Relaxed structures: GaAs/In0.5Al0.125Ga0.375As0.5P0.5 on GaAs(001)

Each layer is strained to the substrate's lattice, and an alloy is one quasirandom cell.

Bulk In0.5Al0.125Ga0.375As0.5P0.5, strained in its (001) plane (2 Al, 8 As, 6 Ga, 8 In and 8 P atoms), relaxed in r2SCAN+rVV10:
32
Lattice="7.9917 0 0 0 7.9917 0 0 0 11.7393" pbc="T T T"
Ga 3.949 7.97 0.641
In 0.036 0.036 0.686
Ga 0.099 3.961 0.707
Al 3.921 4.022 0.68
As 5.995 4.014 1.98
P 2.024 3.902 2.104
As 5.87 7.967 2.111
As 2.12 0.091 2.234
Al 2.081 2.089 3.621
In 5.905 2.041 3.658
In 2.028 5.908 3.667
In 5.958 5.942 3.716
As 0.114 2.014 5.035
P 3.867 2.134 5.163
P 0.012 5.973 5.168
P 3.976 5.867 5.279
In 3.923 0.035 6.602
In 0.027 3.993 6.711
Ga 3.953 3.965 6.669
In 0.088 7.986 6.658
P 5.867 3.905 8.055
As 5.984 0.093 8.161
P 2.116 4.002 8.163
P 2.026 7.977 8.268
Ga 2.04 2.023 9.499
Ga 5.946 2.083 9.536
Ga 2.083 5.961 9.545
In 5.913 5.919 9.591
As 0.013 2.113 10.867
As 3.978 2.016 10.993
As 0.121 5.883 10.976
P 3.869 5.982 11.085

A superlattice of the two layers (4 Al, 36 As, 32 Ga, 12 In and 12 P atoms), relaxed in r2SCAN:
96
Lattice="7.9917 0 0 0 7.9917 0 0 0 34.5635" pbc="T T T"
Ga 3.965 0.015 0.683
Ga 0.01 4.016 0.726
Ga 3.974 3.988 0.726
Ga 0.018 7.973 0.702
As 5.984 0.014 2.085
As 5.988 3.985 2.115
As 1.997 7.99 2.135
As 1.993 4.001 2.152
Ga 1.994 1.997 3.543
Ga 5.994 1.993 3.526
Ga 5.985 6.001 3.507
Ga 2.001 5.998 3.551
As 3.998 1.996 4.945
As 7.986 1.996 4.946
As 4.004 5.997 4.948
As 7.979 5.998 4.936
Ga 3.998 0.001 6.359
Ga 3.999 3.996 6.356
Ga 7.988 3.999 6.352
Ga 7.988 7.99 6.354
As 1.995 0 7.765
As 5.996 0.001 7.768
As 1.996 3.996 7.768
As 5.995 3.995 7.771
Ga 1.996 1.994 9.183
Ga 5.997 1.995 9.18
Ga 1.996 5.997 9.181
Ga 5.997 5.996 9.179
As 4 1.987 10.592
As 7.989 1.994 10.601
As 3.999 6.003 10.587
As 7.99 5.996 10.599
Ga 4.001 3.998 11.98
Ga 7.989 3.996 12.01
Ga 4.006 7.988 12.022
Ga 7.986 7.99 12.022
As 2.017 3.995 13.393
As 5.978 4.001 13.412
As 1.999 7.989 13.422
As 5.998 7.983 13.458
Ga 2.018 2.007 14.814
Ga 5.98 2.017 14.84
Ga 2.009 5.98 14.816
Ga 5.985 5.97 14.87
As 0.016 2.074 16.199
As 0.03 5.908 16.233
As 3.987 2.003 16.269
As 3.969 5.981 16.281
Ga 3.977 -0.001 17.681
Ga 0.071 3.973 17.713
Al 3.946 3.986 17.709
In 0.03 0.012 17.757
As 5.997 4.004 19.03
P 2.018 3.912 19.103
As 5.872 7.973 19.178
As 2.136 0.081 19.264
Al 2.078 2.096 20.633
In 5.914 2.045 20.717
In 2.035 5.901 20.696
In 5.956 5.937 20.76
As 0.13 2.016 22.075
P 3.858 2.137 22.191
P 0.019 5.972 22.2
P 3.973 5.866 22.316
In 3.92 0.038 23.634
In 0.031 3.995 23.748
Ga 3.95 3.964 23.7
In 0.091 7.984 23.693
P 5.865 3.907 25.083
As 5.983 0.093 25.196
P 2.119 4.003 25.197
P 2.028 7.977 25.306
Ga 2.042 2.027 26.534
Ga 5.943 2.088 26.566
In 5.909 5.916 26.628
Ga 2.084 5.958 26.579
As 0.012 2.128 27.89
As 3.976 2.022 28.031
As 0.122 5.87 28.005
P 3.865 5.977 28.127
In 0.035 0.04 29.418
Ga 3.946 7.972 29.411
Ga 0.103 3.957 29.493
Al 3.912 4.02 29.473
As 5.994 4.016 30.76
As 5.886 7.969 30.849
P 2.02 3.896 30.916
As 2.096 0.104 30.983
In 5.92 2.025 32.41
Al 2.065 2.06 32.422
In 2.006 5.942 32.431
In 5.981 5.965 32.468
As 0.087 2.009 33.867
P 3.894 2.028 33.927
P 0.008 5.985 33.977
P 3.982 5.976 34.001
